Relaxed structures from a DFT study of an adlayer of atomic P on Si-terminated Mo5Si3(110)

They can include metastable forms and reference structures, such as a clean host or a free molecule. Learned potentials proposed many of the starting structures, and made any amorphous part.

A slab (Mo30PSi24), relaxed in rev-vdW-DF2 with the first 21 atoms held:
55
Lattice="10.0396 0 0 -0.743 10.012 0 0 0 22.5" pbc="T T F"
Si 9.141 0.834 6
Si 7.344 2.503 6
Si 5.547 4.172 6
Si 3.75 5.84 6
Si 1.953 7.509 6
Si 0.156 9.178 6
Mo 6.842 0.161 7.01
Mo 1.4 1.508 7.01
Mo 3.248 3.498 7.01
Mo 7.846 4.845 7.01
Mo -0.346 6.835 7.01
Mo 4.251 8.183 7.01
Si 4.121 0.834 7.129
Si 0.527 4.172 7.129
Si 6.973 7.509 7.129
Mo 8.93 2.409 8.058
Mo 5.758 2.597 8.058
Mo 5.335 5.746 8.058
Mo 2.164 5.935 8.058
Mo 1.741 9.083 8.058
Mo 8.61 9.272 8.058
Mo 5.012 0.007 9.433
Si 0.778 0.83 9.375
Si 7.447 0.837 9.394
Mo 3.245 1.648 9.428
Mo 1.416 3.346 9.43
Si 3.878 4.169 9.375
Si 7.228 4.168 9.377
Mo -0.348 4.984 9.423
Mo 7.866 6.679 9.425
Si 0.284 7.501 9.377
Si 3.621 7.529 9.394
Mo 6.101 8.318 9.516
Mo 8.948 2.408 10.708
Mo 5.764 2.593 10.733
Mo 5.361 5.778 10.715
Mo 2.166 5.916 10.708
Mo 1.746 9.078 10.733
Mo 8.58 9.244 10.715
Mo 1.429 1.508 11.726
Mo 3.25 3.47 11.726
Mo 7.857 4.823 11.734
Mo -0.323 6.826 11.734
Mo 6.892 0.184 11.847
Si 4.135 0.821 11.795
Si 0.529 4.17 11.835
Mo 4.232 8.132 11.847
Si 7.072 7.416 11.94
Si 9.198 0.849 12.741
Si 5.552 4.187 12.742
Si 3.739 5.782 12.741
Si 0.141 9.172 12.742
Si 7.367 2.524 12.788
Si 1.934 7.485 12.788
P 5.871 8.532 13.584

A slab (Mo30PSi24), relaxed in rev-vdW-DF2 with the first 21 atoms held:
55
Lattice="10.0396 0 0 -0.743 10.012 0 0 0 22.5" pbc="T T F"
Si 9.141 0.834 6
Si 7.344 2.503 6
Si 5.547 4.172 6
Si 3.75 5.84 6
Si 1.953 7.509 6
Si 0.156 9.178 6
Mo 6.842 0.161 7.01
Mo 1.4 1.508 7.01
Mo 3.248 3.498 7.01
Mo 7.846 4.845 7.01
Mo -0.346 6.835 7.01
Mo 4.251 8.183 7.01
Si 4.121 0.834 7.129
Si 0.527 4.172 7.129
Si 6.973 7.509 7.129
Mo 8.93 2.409 8.058
Mo 5.758 2.597 8.058
Mo 5.335 5.746 8.058
Mo 2.164 5.935 8.058
Mo 1.741 9.083 8.058
Mo 8.61 9.272 8.058
Mo 5.004 0.019 9.428
Si 0.774 0.834 9.383
Si 7.464 0.844 9.384
Mo 3.238 1.653 9.413
Mo 1.408 3.352 9.414
Si 3.876 4.174 9.387
Si 7.202 4.179 9.389
Mo -0.351 4.992 9.428
Mo 7.858 6.698 9.431
Si 0.289 7.507 9.384
Si 3.636 7.491 9.389
Mo 6.098 8.332 9.431
Mo 8.952 2.434 10.729
Mo 1.765 9.107 10.73
Mo 8.594 9.255 10.742
Mo 5.738 2.579 10.762
Mo 5.349 5.761 10.767
Mo 2.147 5.913 10.762
Mo 6.833 0.151 11.739
Mo 1.417 1.526 11.74
Mo 7.922 4.883 11.728
Mo -0.355 6.825 11.739
Mo 4.283 8.261 11.729
Si 4.116 0.857 11.832
Mo 3.214 3.461 11.765
Si 0.55 4.168 11.833
Si 6.973 7.51 11.845
Si 9.148 0.839 12.758
Si 7.376 2.518 12.753
Si 5.641 4.202 12.775
Si 3.773 5.936 12.775
Si 1.965 7.542 12.753
Si 0.16 9.185 12.758
P 3.895 4.194 14.176

A slab (Mo30P4Si24), relaxed in rev-vdW-DF2 with the first 21 atoms held:
58
Lattice="10.0396 0 0 -0.743 10.012 0 0 0 22.5" pbc="T T F"
Si 9.141 0.834 6
Si 7.344 2.503 6
Si 5.547 4.172 6
Si 3.75 5.84 6
Si 1.953 7.509 6
Si 0.156 9.178 6
Mo 6.842 0.161 7.01
Mo 1.4 1.508 7.01
Mo 3.248 3.498 7.01
Mo 7.846 4.845 7.01
Mo -0.346 6.835 7.01
Mo 4.251 8.183 7.01
Si 4.121 0.834 7.129
Si 0.527 4.172 7.129
Si 6.973 7.509 7.129
Mo 8.93 2.409 8.058
Mo 5.758 2.597 8.058
Mo 5.335 5.746 8.058
Mo 2.164 5.935 8.058
Mo 1.741 9.083 8.058
Mo 8.61 9.272 8.058
Si 0.767 0.835 9.377
Si 7.483 0.832 9.395
Mo 3.221 1.671 9.403
Mo 1.401 3.36 9.4
Si 3.872 4.179 9.377
Si 7.214 4.17 9.4
Mo -0.371 5.005 9.426
Si 0.281 7.515 9.4
Si 3.63 7.494 9.395
Mo 6.074 8.344 9.427
Mo 4.992 0.026 9.516
Mo 7.847 6.697 9.518
Mo 5.723 2.584 10.746
Mo 1.753 9.119 10.747
Mo 8.93 2.43 10.762
Mo 5.317 5.757 10.772
Mo 2.143 5.932 10.762
Mo 8.597 9.289 10.772
Mo 6.809 0.2 11.814
Mo 1.4 1.55 11.752
Mo 3.207 3.495 11.752
Si 0.542 4.158 11.77
Mo 7.836 4.844 11.82
Mo -0.346 6.845 11.82
Mo 4.21 8.213 11.814
Si 4.021 0.927 11.915
Si 6.876 7.599 11.875
Si 9.078 0.831 12.812
Si 7.341 2.527 12.78
Si 5.58 4.181 12.795
Si 3.748 5.904 12.812
Si 1.929 7.51 12.78
Si 0.149 9.144 12.795
P 8.05 6.509 13.567
P 4.471 9.832 13.6
P 0.795 0.879 14.194
P 3.83 4.148 14.195

A slab (Mo30P4Si24), relaxed in rev-vdW-DF2 with the first 21 atoms held:
58
Lattice="10.0396 0 0 -0.743 10.012 0 0 0 22.5" pbc="T T F"
Si 9.141 0.834 6
Si 7.344 2.503 6
Si 5.547 4.172 6
Si 3.75 5.84 6
Si 1.953 7.509 6
Si 0.156 9.178 6
Mo 6.842 0.161 7.01
Mo 1.4 1.508 7.01
Mo 3.248 3.498 7.01
Mo 7.846 4.845 7.01
Mo -0.346 6.835 7.01
Mo 4.251 8.183 7.01
Si 4.121 0.834 7.129
Si 0.527 4.172 7.129
Si 6.973 7.509 7.129
Mo 8.93 2.409 8.058
Mo 5.758 2.597 8.058
Mo 5.335 5.746 8.058
Mo 2.164 5.935 8.058
Mo 1.741 9.083 8.058
Mo 8.61 9.272 8.058
Mo 5.01 0.01 9.431
Si 0.771 0.831 9.376
Si 7.46 0.848 9.404
Mo 3.234 1.658 9.395
Mo 1.414 3.348 9.395
Si 3.877 4.175 9.376
Si 7.229 4.157 9.404
Mo -0.361 4.996 9.431
Si 0.295 7.5 9.404
Si 3.61 7.518 9.404
Mo 7.861 6.684 9.495
Mo 6.084 8.333 9.495
Mo 8.944 2.414 10.761
Mo 5.744 2.592 10.761
Mo 5.346 5.758 10.768
Mo 2.16 5.92 10.761
Mo 1.746 9.098 10.761
Mo 8.599 9.26 10.768
Mo 1.431 1.541 11.749
Mo 3.217 3.465 11.75
Si 4.092 0.862 11.763
Si 0.557 4.144 11.763
Mo -0.338 6.848 11.85
Mo 6.854 0.17 11.851
Mo 7.833 4.835 11.85
Si 6.973 7.509 11.903
Mo 4.244 8.17 11.85
Si 9.108 0.837 12.797
Si 7.344 2.503 12.807
Si 5.581 4.168 12.797
Si 3.744 5.874 12.797
Si 1.953 7.509 12.808
Si 0.162 9.144 12.796
P 8.206 6.364 13.667
P 5.737 8.656 13.668
P 0.811 0.872 14.194
P 3.839 4.133 14.194

A slab (Mo30P4Si24), relaxed in rev-vdW-DF2 with the first 21 atoms held:
58
Lattice="10.0396 0 0 -0.743 10.012 0 0 0 22.5" pbc="T T F"
Si 9.141 0.834 6
Si 7.344 2.503 6
Si 5.547 4.172 6
Si 3.75 5.84 6
Si 1.953 7.509 6
Si 0.156 9.178 6
Mo 6.842 0.161 7.01
Mo 1.4 1.508 7.01
Mo 3.248 3.498 7.01
Mo 7.846 4.845 7.01
Mo -0.346 6.835 7.01
Mo 4.251 8.183 7.01
Si 4.121 0.834 7.129
Si 0.527 4.172 7.129
Si 6.973 7.509 7.129
Mo 8.93 2.409 8.058
Mo 5.758 2.597 8.058
Mo 5.335 5.746 8.058
Mo 2.164 5.935 8.058
Mo 1.741 9.083 8.058
Mo 8.61 9.272 8.058
Si 0.771 0.83 9.38
Si 7.495 0.82 9.394
Mo 3.236 1.657 9.406
Mo 1.413 3.349 9.406
Si 3.878 4.176 9.38
Si 7.194 4.186 9.394
Mo 7.857 6.688 9.424
Si 0.263 7.535 9.394
Si 3.642 7.483 9.394
Mo 6.088 8.33 9.425
Mo 5.005 0.013 9.516
Mo -0.357 4.992 9.516
Mo 8.949 2.442 10.746
Mo 5.74 2.563 10.745
Mo 2.132 5.913 10.745
Mo 1.774 9.104 10.746
Mo 5.319 5.727 10.803
Mo 8.627 9.291 10.803
Si 6.973 7.508 11.741
Mo 6.827 0.171 11.814
Mo 1.415 1.523 11.754
Mo 3.234 3.482 11.754
Mo 7.861 4.834 11.814
Mo -0.334 6.821 11.814
Mo 4.24 8.197 11.815
Si 4.037 0.912 11.912
Si 0.612 4.093 11.912
Si 7.344 2.503 12.746
Si 1.953 7.509 12.746
Si 9.094 0.847 12.82
Si 5.595 4.158 12.82
Si 3.733 5.886 12.82
Si 0.173 9.131 12.82
P 9.437 5.221 13.599
P 4.508 9.797 13.599
P 0.819 0.881 14.202
P 3.83 4.125 14.202

A slab (Mo30P4Si24), relaxed in rev-vdW-DF2 with the first 21 atoms held:
58
Lattice="10.0396 0 0 -0.743 10.012 0 0 0 22.5" pbc="T T F"
Si 9.141 0.834 6
Si 7.344 2.503 6
Si 5.547 4.172 6
Si 3.75 5.84 6
Si 1.953 7.509 6
Si 0.156 9.178 6
Mo 6.842 0.161 7.01
Mo 1.4 1.508 7.01
Mo 3.248 3.498 7.01
Mo 7.846 4.845 7.01
Mo -0.346 6.835 7.01
Mo 4.251 8.183 7.01
Si 4.121 0.834 7.129
Si 0.527 4.172 7.129
Si 6.973 7.509 7.129
Mo 8.93 2.409 8.058
Mo 5.758 2.597 8.058
Mo 5.335 5.746 8.058
Mo 2.164 5.935 8.058
Mo 1.741 9.083 8.058
Mo 8.61 9.272 8.058
Si 0.766 0.85 9.379
Si 7.448 0.852 9.391
Mo 1.439 3.334 9.425
Si 3.875 4.177 9.388
Si 7.207 4.188 9.39
Mo 7.882 6.675 9.42
Si 0.278 7.515 9.388
Si 3.638 7.495 9.389
Mo 4.283 10.009 9.415
Mo 3.246 1.636 9.482
Mo -0.34 4.985 9.503
Mo 6.108 8.33 9.5
Mo 8.94 2.403 10.724
Mo 2.161 5.927 10.749
Mo 1.756 9.087 10.721
Mo 8.629 9.277 10.723
Mo 5.777 2.59 10.76
Mo 5.361 5.731 10.756
Mo 6.913 0.148 11.834
Si 4.242 0.776 11.842
Mo 1.409 1.46 11.808
Mo 3.32 3.485 11.804
Mo 7.929 4.797 11.81
Mo -0.279 6.846 11.82
Mo 4.251 8.185 11.791
Si 0.66 4.073 11.867
Si 7.082 7.402 11.855
Si 9.184 0.853 12.787
Si 7.371 2.477 12.786
Si 5.661 4.216 12.805
Si 3.782 5.908 12.79
Si 1.988 7.562 12.783
Si 0.143 9.159 12.785
P 3.043 1.738 13.564
P 9.545 5.163 13.569
P 5.918 8.473 13.55
P 4 4.267 14.293

A slab (Mo30P6Si24), relaxed in rev-vdW-DF2 with the first 21 atoms held:
60
Lattice="10.0396 0 0 -0.743 10.012 0 0 0 22.5" pbc="T T F"
Si 9.141 0.834 6
Si 7.344 2.503 6
Si 5.547 4.172 6
Si 3.75 5.84 6
Si 1.953 7.509 6
Si 0.156 9.178 6
Mo 6.842 0.161 7.01
Mo 1.4 1.508 7.01
Mo 3.248 3.498 7.01
Mo 7.846 4.845 7.01
Mo -0.346 6.835 7.01
Mo 4.251 8.183 7.01
Si 4.121 0.834 7.129
Si 0.527 4.172 7.129
Si 6.973 7.509 7.129
Mo 8.93 2.409 8.058
Mo 5.758 2.597 8.058
Mo 5.335 5.746 8.058
Mo 2.164 5.935 8.058
Mo 1.741 9.083 8.058
Mo 8.61 9.272 8.058
Mo 5.038 0.007 9.411
Si 0.764 0.837 9.381
Si 7.467 0.858 9.39
Mo 1.443 3.345 9.412
Si 3.873 4.196 9.39
Si 7.21 4.174 9.381
Mo 7.889 6.682 9.411
Si 0.279 7.533 9.39
Si 3.616 7.511 9.381
Mo 3.254 1.649 9.485
Mo -0.34 4.987 9.485
Mo 6.105 8.324 9.485
Mo 8.959 2.422 10.76
Mo 5.759 2.607 10.788
Mo 5.365 5.76 10.759
Mo 2.166 5.944 10.788
Mo 1.771 9.097 10.759
Mo 8.611 9.281 10.788
Mo 6.912 0.17 11.814
Mo 1.453 1.55 11.768
Mo 3.318 3.508 11.815
Mo 7.899 4.887 11.768
Mo -0.277 6.845 11.814
Mo 4.304 8.225 11.768
Si 4.252 0.791 11.854
Si 0.658 4.128 11.854
Si 7.104 7.465 11.854
Si 9.253 0.927 12.809
Si 7.399 2.596 12.786
Si 5.659 4.265 12.809
Si 3.805 5.934 12.787
Si 2.065 7.602 12.809
Si 0.211 9.271 12.787
P 3.041 1.765 13.576
P 9.487 5.102 13.576
P 5.893 8.44 13.576
P 7.591 0.961 14.298
P 3.997 4.3 14.298
P 0.403 7.636 14.298

A slab (Mo30P6Si24), relaxed in rev-vdW-DF2 with the first 21 atoms held:
60
Lattice="10.0396 0 0 -0.743 10.012 0 0 0 22.5" pbc="T T F"
Si 9.141 0.834 6
Si 7.344 2.503 6
Si 5.547 4.172 6
Si 3.75 5.84 6
Si 1.953 7.509 6
Si 0.156 9.178 6
Mo 6.842 0.161 7.01
Mo 1.4 1.508 7.01
Mo 3.248 3.498 7.01
Mo 7.846 4.845 7.01
Mo -0.346 6.835 7.01
Mo 4.251 8.183 7.01
Si 4.121 0.834 7.129
Si 0.527 4.172 7.129
Si 6.973 7.509 7.129
Mo 8.93 2.409 8.058
Mo 5.758 2.597 8.058
Mo 5.335 5.746 8.058
Mo 2.164 5.935 8.058
Mo 1.741 9.083 8.058
Mo 8.61 9.272 8.058
Si 0.752 0.831 9.391
Si 7.467 0.843 9.381
Mo 1.42 3.317 9.41
Si 3.872 4.181 9.381
Si 7.196 4.169 9.391
Mo 7.866 6.654 9.412
Si 0.278 7.518 9.381
Si 3.603 7.506 9.391
Mo 4.272 9.992 9.411
Mo 3.246 1.637 9.484
Mo -0.349 4.975 9.484
Mo 6.096 8.312 9.484
Mo 8.921 2.405 10.79
Mo 5.75 2.561 10.761
Mo 5.327 5.741 10.789
Mo 2.155 5.899 10.76
Mo 1.733 9.078 10.789
Mo 8.6 9.237 10.761
Mo 6.807 0.101 11.769
Mo 1.399 1.432 11.816
Mo 3.213 3.438 11.769
Mo 7.845 4.769 11.816
Mo -0.381 6.776 11.77
Mo 4.249 8.107 11.816
Si 4.178 0.701 11.851
Si 0.583 4.04 11.852
Si 7.029 7.377 11.851
Si 9.053 0.767 12.786
Si 7.264 2.38 12.812
Si 5.459 4.103 12.786
Si 3.67 5.717 12.812
Si 1.863 7.439 12.786
Si 0.075 9.055 12.812
P 3.115 1.839 13.576
P 9.56 5.177 13.577
P 5.966 8.514 13.576
P 0.654 0.7 14.299
P 7.101 4.038 14.298
P 3.505 7.374 14.298

A slab (Mo30P6Si24), relaxed in rev-vdW-DF2 with the first 21 atoms held:
60
Lattice="10.0396 0 0 -0.743 10.012 0 0 0 22.5" pbc="T T F"
Si 9.141 0.834 6
Si 7.344 2.503 6
Si 5.547 4.172 6
Si 3.75 5.84 6
Si 1.953 7.509 6
Si 0.156 9.178 6
Mo 6.842 0.161 7.01
Mo 1.4 1.508 7.01
Mo 3.248 3.498 7.01
Mo 7.846 4.845 7.01
Mo -0.346 6.835 7.01
Mo 4.251 8.183 7.01
Si 4.121 0.834 7.129
Si 0.527 4.172 7.129
Si 6.973 7.509 7.129
Mo 8.93 2.409 8.058
Mo 5.758 2.597 8.058
Mo 5.335 5.746 8.058
Mo 2.164 5.935 8.058
Mo 1.741 9.083 8.058
Mo 8.61 9.272 8.058
Mo 5.027 0.021 9.414
Si 0.79 0.815 9.383
Si 7.467 0.848 9.393
Mo 3.256 1.675 9.421
Si 3.883 4.182 9.402
Si 7.204 4.179 9.377
Mo 7.885 6.698 9.419
Si 0.287 7.531 9.401
Si 3.609 7.52 9.384
Mo 1.425 3.343 9.459
Mo -0.346 5.004 9.455
Mo 6.091 8.328 9.488
Mo 8.949 2.429 10.74
Mo 5.764 2.61 10.801
Mo 5.365 5.768 10.751
Mo 2.183 5.937 10.792
Mo 1.757 9.099 10.787
Mo 8.597 9.284 10.786
Mo 6.889 0.182 11.826
Si 4.16 0.858 11.754
Mo 1.442 1.558 11.781
Si 0.575 4.207 11.848
Mo 7.899 4.882 11.765
Mo -0.27 6.848 11.838
Mo 4.295 8.238 11.777
Mo 3.267 3.555 11.853
Si 7.095 7.474 11.855
Si 9.244 0.918 12.786
Si 7.406 2.606 12.784
Si 5.667 4.267 12.795
Si 3.836 5.959 12.801
Si 2.064 7.598 12.828
Si 0.213 9.288 12.803
P 9.378 5.192 13.639
P 5.875 8.457 13.582
P 1.686 3.017 13.66
P 7.608 0.983 14.298
P 4.045 4.332 14.316
P 0.398 7.662 14.317

A slab (Mo30P6Si24), relaxed in rev-vdW-DF2 with the first 21 atoms held:
60
Lattice="10.0396 0 0 -0.743 10.012 0 0 0 22.5" pbc="T T F"
Si 9.141 0.834 6
Si 7.344 2.503 6
Si 5.547 4.172 6
Si 3.75 5.84 6
Si 1.953 7.509 6
Si 0.156 9.178 6
Mo 6.842 0.161 7.01
Mo 1.4 1.508 7.01
Mo 3.248 3.498 7.01
Mo 7.846 4.845 7.01
Mo -0.346 6.835 7.01
Mo 4.251 8.183 7.01
Si 4.121 0.834 7.129
Si 0.527 4.172 7.129
Si 6.973 7.509 7.129
Mo 8.93 2.409 8.058
Mo 5.758 2.597 8.058
Mo 5.335 5.746 8.058
Mo 2.164 5.935 8.058
Mo 1.741 9.083 8.058
Mo 8.61 9.272 8.058
Mo 5.026 -0.001 9.399
Si 0.758 0.839 9.38
Si 7.466 0.85 9.39
Mo 1.438 3.318 9.411
Si 3.881 4.175 9.395
Si 7.205 4.159 9.376
Mo 7.874 6.664 9.425
Si 0.279 7.525 9.383
Si 3.606 7.51 9.386
Mo 3.257 1.643 9.462
Mo -0.333 4.984 9.493
Mo 6.095 8.32 9.504
Mo 8.939 2.429 10.77
Mo 5.778 2.605 10.816
Mo 5.338 5.752 10.774
Mo 2.142 5.92 10.757
Mo 1.742 9.08 10.772
Mo 8.624 9.253 10.764
Mo 6.85 0.13 11.785
Si 4.212 0.769 11.799
Mo 1.425 1.438 11.795
Mo 3.268 3.489 11.815
Mo 7.883 4.834 11.753
Mo -0.344 6.811 11.794
Mo 4.235 8.196 11.776
Si 0.641 4.014 11.856
Si 7.059 7.43 11.875
Si 9.093 0.785 12.778
Si 7.355 2.44 12.831
Si 5.603 4.257 12.809
Si 3.749 5.93 12.797
Si 1.958 7.522 12.791
Si 0.112 9.061 12.829
P 3.111 1.76 13.559
P 9.633 5.114 13.597
P 5.869 8.502 13.558
P 0.669 0.7 14.31
P 7.66 4.193 14.264
P 3.955 4.332 14.312

A slab (Mo30P8Si24), relaxed in rev-vdW-DF2 with the first 21 atoms held:
62
Lattice="10.0396 0 0 -0.743 10.012 0 0 0 22.5" pbc="T T F"
Si 9.141 0.834 6
Si 7.344 2.503 6
Si 5.547 4.172 6
Si 3.75 5.84 6
Si 1.953 7.509 6
Si 0.156 9.178 6
Mo 6.842 0.161 7.01
Mo 1.4 1.508 7.01
Mo 3.248 3.498 7.01
Mo 7.846 4.845 7.01
Mo -0.346 6.835 7.01
Mo 4.251 8.183 7.01
Si 4.121 0.834 7.129
Si 0.527 4.172 7.129
Si 6.973 7.509 7.129
Mo 8.93 2.409 8.058
Mo 5.758 2.597 8.058
Mo 5.335 5.746 8.058
Mo 2.164 5.935 8.058
Mo 1.741 9.083 8.058
Mo 8.61 9.272 8.058
Mo 5.008 0.011 9.398
Si 0.763 0.839 9.391
Si 7.464 0.853 9.378
Mo 3.226 1.665 9.388
Mo 1.417 3.346 9.426
Si 3.869 4.183 9.391
Si 7.215 4.172 9.414
Si 0.279 7.514 9.414
Si 3.608 7.512 9.378
Mo 6.082 8.336 9.411
Mo -0.364 4.999 9.465
Mo 7.863 6.683 9.46
Mo 8.898 2.39 10.817
Mo 5.749 2.605 10.778
Mo 5.333 5.731 10.79
Mo 2.181 5.968 10.817
Mo 1.733 9.092 10.778
Mo 8.624 9.276 10.79
Mo 6.829 0.115 11.748
Si 4.087 0.866 11.712
Mo 4.296 8.2 11.748
Mo 1.415 1.506 11.818
Mo 3.251 3.483 11.818
Si 0.578 4.125 11.774
Si 6.939 7.54 11.78
Mo 7.861 4.839 11.876
Mo -0.339 6.821 11.876
Si 9.094 0.803 12.79
Si 7.306 2.523 12.838
Si 5.599 4.217 12.828
Si 3.778 5.89 12.79
Si 1.93 7.546 12.838
Si 0.115 9.123 12.828
P 4.353 9.942 13.645
P 2.944 1.928 13.66
P 9.567 5.1 13.733
P 7.967 6.586 13.733
P 0.683 0.752 14.327
P 7.151 0.774 14.294
P 3.949 4.27 14.327
P 3.663 7.829 14.294

A slab (Mo30P8Si24), relaxed in rev-vdW-DF2 with the first 21 atoms held:
62
Lattice="10.0396 0 0 -0.743 10.012 0 0 0 22.5" pbc="T T F"
Si 9.141 0.834 6
Si 7.344 2.503 6
Si 5.547 4.172 6
Si 3.75 5.84 6
Si 1.953 7.509 6
Si 0.156 9.178 6
Mo 6.842 0.161 7.01
Mo 1.4 1.508 7.01
Mo 3.248 3.498 7.01
Mo 7.846 4.845 7.01
Mo -0.346 6.835 7.01
Mo 4.251 8.183 7.01
Si 4.121 0.834 7.129
Si 0.527 4.172 7.129
Si 6.973 7.509 7.129
Mo 8.93 2.409 8.058
Mo 5.758 2.597 8.058
Mo 5.335 5.746 8.058
Mo 2.164 5.935 8.058
Mo 1.741 9.083 8.058
Mo 8.61 9.272 8.058
Si 0.769 0.836 9.438
Si 7.483 0.835 9.376
Mo 3.209 1.648 9.431
Mo 1.392 3.331 9.446
Si 3.869 4.168 9.382
Si 7.226 4.163 9.435
Mo 9.66 4.991 9.429
Si 0.279 7.514 9.389
Si 3.619 7.491 9.393
Mo 6.056 8.322 9.391
Mo 4.996 0.008 9.451
Mo 7.845 6.668 9.453
Mo 5.755 2.59 10.749
Mo 8.894 2.39 10.822
Mo 5.304 5.715 10.774
Mo 2.154 5.928 10.767
Mo 1.729 9.054 10.801
Mo 8.606 9.282 10.75
Mo 6.798 0.075 11.748
Si 4.057 0.794 11.792
Mo 3.235 3.468 11.786
Si 0.463 4.14 11.76
Mo -0.386 6.82 11.798
Si 6.852 7.501 11.751
Mo 4.189 8.154 11.833
Mo 1.375 1.473 11.98
Mo 7.804 4.82 11.975
Si 8.992 0.706 12.811
Si 7.231 2.329 12.799
Si 5.43 4.072 12.801
Si 3.697 5.737 12.792
Si 1.847 7.413 12.824
Si 0.066 9.047 12.809
P 4.606 9.78 13.622
P 3.215 1.862 13.749
P 1.621 3.362 13.706
P 7.972 6.876 13.68
P 9.453 5.288 13.793
P 3.49 7.333 14.327
P 0.467 0.516 14.402
P 6.923 3.806 14.401

A slab (Mo30P8Si24), relaxed in rev-vdW-DF2 with the first 21 atoms held:
62
Lattice="10.0396 0 0 -0.743 10.012 0 0 0 22.5" pbc="T T F"
Si 9.141 0.834 6
Si 7.344 2.503 6
Si 5.547 4.172 6
Si 3.75 5.84 6
Si 1.953 7.509 6
Si 0.156 9.178 6
Mo 6.842 0.161 7.01
Mo 1.4 1.508 7.01
Mo 3.248 3.498 7.01
Mo 7.846 4.845 7.01
Mo -0.346 6.835 7.01
Mo 4.251 8.183 7.01
Si 4.121 0.834 7.129
Si 0.527 4.172 7.129
Si 6.973 7.509 7.129
Mo 8.93 2.409 8.058
Mo 5.758 2.597 8.058
Mo 5.335 5.746 8.058
Mo 2.164 5.935 8.058
Mo 1.741 9.083 8.058
Mo 8.61 9.272 8.058
Si 0.773 0.817 9.368
Si 7.483 0.842 9.369
Mo 3.249 1.636 9.445
Mo 1.423 3.317 9.403
Si 3.901 4.163 9.402
Si 7.208 4.15 9.385
Mo 7.875 6.666 9.394
Si 0.298 7.507 9.382
Si 3.623 7.5 9.402
Mo 4.297 10.003 9.383
Mo -0.343 4.977 9.482
Mo 6.095 8.304 9.461
Mo 8.916 2.394 10.812
Mo 5.761 2.606 10.839
Mo 2.157 5.91 10.774
Mo 1.755 9.09 10.785
Mo 8.631 9.276 10.794
Mo 5.343 5.734 10.859
Mo 6.845 0.113 11.715
Mo 1.412 1.499 11.739
Mo 7.875 4.855 11.747
Si 4.232 0.731 11.764
Mo 3.188 3.478 11.771
Si 0.576 4.063 11.848
Mo -0.4 6.86 11.772
Si 7.059 7.436 11.801
Mo 4.229 8.193 11.833
Si 9.168 0.843 12.802
Si 7.338 2.475 12.827
Si 3.708 5.801 12.797
Si 1.838 7.435 12.775
Si 0.169 9.141 12.826
Si 5.531 4.134 12.875
P 9.582 5.189 13.595
P 5.998 8.435 13.585
P 3.2 1.635 13.652
P 7.553 4.256 14.242
P 7.443 0.5 14.251
P 1.151 0.856 14.303
P 3.719 3.737 14.285
P 3.384 7.377 14.337

A slab (Mo30P8Si24), relaxed in rev-vdW-DF2 with the first 21 atoms held:
62
Lattice="10.0396 0 0 -0.743 10.012 0 0 0 22.5" pbc="T T F"
Si 9.141 0.834 6
Si 7.344 2.503 6
Si 5.547 4.172 6
Si 3.75 5.84 6
Si 1.953 7.509 6
Si 0.156 9.178 6
Mo 6.842 0.161 7.01
Mo 1.4 1.508 7.01
Mo 3.248 3.498 7.01
Mo 7.846 4.845 7.01
Mo -0.346 6.835 7.01
Mo 4.251 8.183 7.01
Si 4.121 0.834 7.129
Si 0.527 4.172 7.129
Si 6.973 7.509 7.129
Mo 8.93 2.409 8.058
Mo 5.758 2.597 8.058
Mo 5.335 5.746 8.058
Mo 2.164 5.935 8.058
Mo 1.741 9.083 8.058
Mo 8.61 9.272 8.058
Mo 5.039 0.019 9.399
Si 0.781 0.827 9.386
Si 7.479 0.856 9.365
Mo 1.432 3.334 9.414
Si 3.876 4.176 9.443
Si 7.22 4.157 9.375
Mo -0.332 4.989 9.434
Mo 7.891 6.676 9.407
Si 0.292 7.509 9.389
Si 3.621 7.49 9.392
Mo 3.258 1.67 9.471
Mo 6.1 8.321 9.483
Mo 8.91 2.388 10.799
Mo 5.794 2.637 10.838
Mo 5.355 5.761 10.775
Mo 2.172 5.917 10.829
Mo 1.755 9.071 10.757
Mo 8.605 9.275 10.767
Mo 6.867 0.148 11.737
Mo 7.896 4.894 11.727
Si 4.228 0.837 11.771
Mo 1.4 1.501 11.813
Si 0.579 4.109 11.764
Mo -0.322 6.873 11.829
Mo 4.259 8.281 11.771
Si 7.105 7.463 11.856
Mo 3.237 3.493 11.971
Si 9.191 0.84 12.818
Si 7.351 2.494 12.839
Si 5.617 4.266 12.805
Si 3.838 6.009 12.792
Si 2.047 7.598 12.816
Si 0.207 9.269 12.78
P 9.575 5.129 13.582
P 5.923 8.435 13.601
P 3.068 1.372 13.699
P 1.676 3.026 13.844
P 7.479 0.478 14.266
P 7.586 4.291 14.254
P 4.047 4.502 14.377
P 0.453 7.761 14.362
